Relaxed structures: I-42d CuAlTe2(110) on I4/mcm TlInTe2(211)

3 cells of CuAlTe2(110) on 2 of TlInTe2(211), with [001] along [11-3]; the film is strained by +3.8% and −1.6% in the plane and −1.3% along its normal. The learned potential PET-MAD placed the film on the substrate, for up to three pairs of terminations. DFT then relaxed up to 6 Å on each side of the interface, with the rest of the substrate held and the rest of the film rigid, and the same atoms of each slab alone.

The interface (27 Al, 27 Cu, 28 In, 110 Te and 28 Tl atoms), relaxed in r2SCAN+rVV10:
220
Lattice="5.5734 11.0895 0 -8.4961 11.0895 0 0 0 56" pbc="T T F"
Tl -1.837 10.314 7.294
Tl -3.299 21.403 7.294
Te -5.624 15.537 7.357
Te 1.411 15.537 7.357
Te -0.212 7.423 7.746
Te -1.674 18.513 7.746
Te -5.548 10.788 7.775
Te 1.487 10.788 7.775
In -1.547 5.115 7.957
In -3.008 16.204 7.957
Te -0.402 2.616 8.517
Te -1.863 13.706 8.517
In -4.651 13.283 8.712
In 2.384 13.282 8.712
Tl -4.056 7.824 8.816
Tl 2.979 7.824 8.816
Tl 1.361 5.106 10.416
Tl -0.1 16.195 10.416
In -6.428 10.7 10.464
In 0.607 10.7 10.464
Te -2.193 10.346 10.704
Te 4.842 10.346 10.704
Te -2.193 5.615 11.141
Te -3.654 16.705 11.141
Te -5.51 13.178 11.421
Te 1.525 13.178 11.421
Te -5.502 8.445 11.888
Te 1.533 8.445 11.888
Tl -0.532 2.538 12.123
In -1.263 8.083 12.123
Tl -1.994 13.628 12.123
In -2.724 19.173 12.123
In -3.121 5.481 13.811
Tl -3.852 11.026 13.811
Tl 3.183 11.026 13.811
In -4.582 16.571 13.811
Te 1.118 5.119 14.046
Te -0.344 16.208 14.046
Te -7.369 11.483 14.516
Te -0.334 11.483 14.516
Te -2.192 7.967 14.793
Te -3.653 19.056 14.793
Te -2.183 3.242 15.263
Te -3.644 14.331 15.263
Tl -5.709 8.424 15.498
Tl 1.325 8.424 15.498
In -6.44 13.969 15.498
In 0.595 13.969 15.498
Tl -0.532 5.822 17.186
In -8.298 11.367 17.186
In -1.263 11.367 17.186
Tl -1.994 16.912 17.186
Te -4.059 11.005 17.421
Te 2.975 11.005 17.421
Te -4.05 6.28 17.891
Te 2.985 6.28 17.891
Te 1.127 2.763 18.168
Te -0.334 13.853 18.168
Te -0.325 9.128 18.638
Te -1.786 20.217 18.638
Tl -2.39 3.22 18.873
In -3.121 8.765 18.873
In 3.914 8.765 18.873
Tl -3.852 14.31 18.873
In 2.056 6.163 20.561
Tl -5.709 11.708 20.561
Tl 1.325 11.708 20.561
In 0.595 17.253 20.561
Te -0.74 5.801 20.796
Te -2.202 16.891 20.796
Te -0.731 1.076 21.266
Te -2.192 12.166 21.266
Te -4.05 8.649 21.544
Te 2.985 8.649 21.544
Te -5.502 15.014 22.014
Te 1.533 15.014 22.014
In 0.198 3.562 22.249
Tl -0.532 9.106 22.249
In -1.263 14.651 22.249
Tl -1.994 20.196 22.249
Tl -2.39 6.505 23.936
In -3.121 12.049 23.936
In 3.914 12.049 23.936
Tl -3.852 17.594 23.936
Te -5.923 11.76 24.109
Te 1.114 11.651 24.186
Te -0.343 18.078 24.732
Te 1.15 6.84 24.759
Te -0.74 3.448 24.894
Te -2.165 14.52 24.952
Te -2.171 9.819 25.349
Te 4.773 9.769 25.366
In -4.982 9.514 25.537
In 1.952 9.39 25.674
Tl 1.444 14.921 25.697
Tl -5.663 14.906 25.761
Tl 0.446 1.285 27.251
Te -2.534 6.419 27.418
Tl -0.542 12.218 27.413
In -1.273 18.267 27.412
In 0.27 6.606 27.482
Te -4.048 17.623 27.525
Te 2.781 12.959 27.956
Te -5.884 9.724 28.165
Te 1.077 9.2 28.368
Te 0.997 4.138 28.802
Tl 4.317 9.73 28.808
Tl -2.616 9.329 28.885
Te -3.624 12.867 28.912
In -3.057 15.658 29.237
In -2.028 4.197 29.284
Te -0.399 16.582 29.474
Cu 1.595 4.198 31.378
Cu -0.381 18.32 31.445
Te 3.186 11.698 31.476
Al -3.166 13.164 31.496
Te -0.52 13.456 31.52
Al -2.187 5.597 31.586
Te 0.345 6.422 31.565
Te -3.481 7.869 31.605
Te -7.201 9.646 31.618
Te -4.371 15.482 31.76
Cu 0.831 11.45 32.215
Al 4.504 9.912 32.68
Te 0.886 2.483 33.432
Cu -2.782 9.242 33.61
Al -6.392 11.188 33.58
Te -3.798 11.609 33.583
Cu 3.95 12.915 33.613
Te -2.813 4.154 33.743
Te -0.243 9.799 33.735
Al 0.157 14.801 33.661
Te -1.067 17.16 33.652
Al 0.995 7.492 33.806
Te 3.621 7.78 33.818
Cu -3.545 16.67 33.831
Al 1.535 3.729 35.705
Te -3.353 7.922 35.745
Cu 4.396 9.354 35.688
Cu -3.16 12.957 35.7
Cu -2.214 5.617 35.755
Te -7.139 9.871 35.798
Al 0.563 11.211 35.804
Te 3.188 11.636 35.75
Te -0.646 13.534 35.844
Te -4.339 15.253 35.792
Al -0.388 18.579 35.771
Te 0.317 6.064 35.893
Te -2.916 4.283 37.835
Te 3.632 7.979 37.835
Te -3.89 11.676 37.835
Te 0.896 2.385 37.922
Cu 1.098 7.488 37.887
Al -2.682 9.333 37.874
Te -0.079 9.778 37.922
Cu -6.424 11.185 37.887
Al 3.866 13.029 37.874
Cu 0.123 14.881 37.887
Al -3.656 16.726 37.874
Te -1.053 17.171 37.922
Te 0.41 6.082 39.937
Te -7.112 9.779 39.937
Te -0.565 13.475 39.937
Cu 1.584 3.793 39.969
Al -2.194 5.636 39.983
Te -3.403 7.978 40.024
Al 4.354 9.332 39.983
Cu 0.61 11.186 39.969
Te 3.144 11.675 40.024
Al -3.168 13.029 39.983
Te -4.377 15.371 40.024
Cu -0.364 18.579 39.969
Te 0.845 2.435 42.034
Te -0.129 9.828 42.034
Te -1.103 17.221 42.034
Te -2.865 4.233 42.121
Al 1.079 7.484 42.073
Te 3.682 7.93 42.121
Cu -2.663 9.337 42.086
Al -6.443 11.181 42.073
Te -3.84 11.626 42.121
Cu 3.884 13.033 42.086
Al 0.105 14.877 42.073
Cu -3.638 16.73 42.086
Te -3.337 7.948 44.127
Te 3.21 11.645 44.127
Te -4.311 15.341 44.127
Al 1.593 3.759 44.177
Cu -2.209 5.629 44.239
Te 0.344 6.082 44.205
Cu 4.339 9.326 44.239
Te -7.178 9.779 44.205
Al 0.619 11.152 44.177
Cu -3.183 13.022 44.239
Te -0.63 13.475 44.205
Al -0.355 18.545 44.177
Te -3.063 4.244 46.245
Te 3.485 7.94 46.245
Te -4.037 11.637 46.245
Te 0.902 2.33 46.269
Al -2.686 9.396 46.252
Te -0.072 9.723 46.269
Al 3.862 13.092 46.252
Al -3.66 16.789 46.252
Te -1.047 17.116 46.269
Cu 0.843 7.263 46.454
Cu -6.679 10.96 46.454
Cu -0.131 14.656 46.454
Al -1.782 6.058 47.6
Al 4.765 9.754 47.6
Al -2.756 13.451 47.6
Cu 1.765 4.231 47.677
Cu -5.757 7.927 47.677
Cu 0.791 11.624 47.677
Te -3.297 8.023 48.375
Te 3.251 11.719 48.375
Te -4.271 15.416 48.375
Te 0.47 6.109 48.704
Te -7.052 9.805 48.704
Te -0.505 13.502 48.704

The strained slab of I-42d CuAlTe2(110) alone (27 Al, 27 Cu and 54 Te atoms), relaxed in r2SCAN+rVV10:
108
Lattice="5.5734 11.0895 0 -8.4961 11.0895 0 0 0 30.72" pbc="T T F"
Te -3.473 8.049 6.635
Te 3.074 11.746 6.633
Te -4.447 15.443 6.636
Te 0.348 6.207 6.963
Te -7.174 9.904 6.963
Te -0.626 13.6 6.962
Cu 1.764 4.199 7.622
Cu -5.758 7.896 7.622
Cu 0.79 11.591 7.622
Al -2.126 6.272 7.796
Al 4.421 9.971 7.797
Al -3.1 13.664 7.793
Cu -2.702 8.997 8.877
Cu 3.847 12.69 8.876
Cu -3.676 16.392 8.877
Te 0.778 2.386 9.057
Te -2.805 4.109 9.082
Al 1.131 7.501 9.081
Te 3.743 7.808 9.082
Te -0.197 9.78 9.057
Al -6.39 11.198 9.081
Te -3.779 11.504 9.082
Al 0.157 14.894 9.08
Te -1.17 17.172 9.057
Cu -2.183 5.612 11.088
Te -3.387 7.909 11.126
Cu 4.365 9.309 11.088
Te 3.16 11.605 11.126
Cu -3.157 13.005 11.089
Te -4.361 15.303 11.126
Al 1.516 3.787 11.165
Te 0.345 6.146 11.225
Te -7.177 9.842 11.225
Al 0.542 11.18 11.164
Te -0.63 13.539 11.225
Al -0.432 18.573 11.165
Te -2.924 4.29 13.22
Te 3.624 7.986 13.22
Te -3.898 11.682 13.22
Te 0.888 2.392 13.307
Cu 1.09 7.495 13.273
Al -2.69 9.339 13.259
Te -0.087 9.785 13.307
Cu -6.432 11.191 13.273
Al 3.858 13.036 13.259
Cu 0.115 14.888 13.273
Al -3.664 16.732 13.259
Te -1.061 17.178 13.307
Te 0.402 6.089 15.322
Te -7.12 9.785 15.322
Te -0.573 13.482 15.322
Cu 1.576 3.799 15.354
Al -2.202 5.642 15.369
Te -3.411 7.985 15.409
Al 4.346 9.339 15.369
Cu 0.602 11.192 15.354
Te 3.136 11.681 15.409
Al -3.176 13.035 15.369
Te -4.385 15.378 15.409
Cu -0.372 18.585 15.354
Te 0.837 2.441 17.419
Te -0.137 9.834 17.419
Te -1.111 17.227 17.419
Te -2.873 4.24 17.506
Al 1.071 7.491 17.458
Te 3.674 7.936 17.506
Cu -2.671 9.343 17.472
Al -6.451 11.187 17.458
Te -3.848 11.633 17.506
Cu 3.876 13.04 17.472
Al 0.097 14.884 17.458
Cu -3.646 16.736 17.472
Te -3.345 7.955 19.512
Te 3.202 11.651 19.512
Te -4.32 15.347 19.512
Al 1.585 3.765 19.562
Cu -2.217 5.636 19.624
Te 0.336 6.089 19.59
Cu 4.331 9.332 19.624
Te -7.186 9.785 19.59
Al 0.611 11.158 19.562
Cu -3.191 13.029 19.624
Te -0.638 13.482 19.59
Al -0.363 18.552 19.562
Te -3.071 4.25 21.631
Te 3.477 7.947 21.631
Al -2.694 9.402 21.638
Te -4.045 11.643 21.631
Al 3.854 13.099 21.638
Al -3.668 16.796 21.638
Te 0.894 2.337 21.654
Te -0.08 9.73 21.654
Te -1.055 17.123 21.654
Cu 0.835 7.27 21.839
Cu -6.687 10.966 21.839
Cu -0.139 14.663 21.839
Al -1.79 6.064 22.985
Al 4.757 9.761 22.985
Al -2.764 13.457 22.985
Cu 1.757 4.237 23.063
Cu -5.765 7.934 23.063
Cu 0.783 11.63 23.063
Te -3.305 8.029 23.761
Te 3.243 11.726 23.761
Te -4.279 15.422 23.761
Te 0.462 6.115 24.09
Te -7.06 9.812 24.09
Te -0.513 13.508 24.09
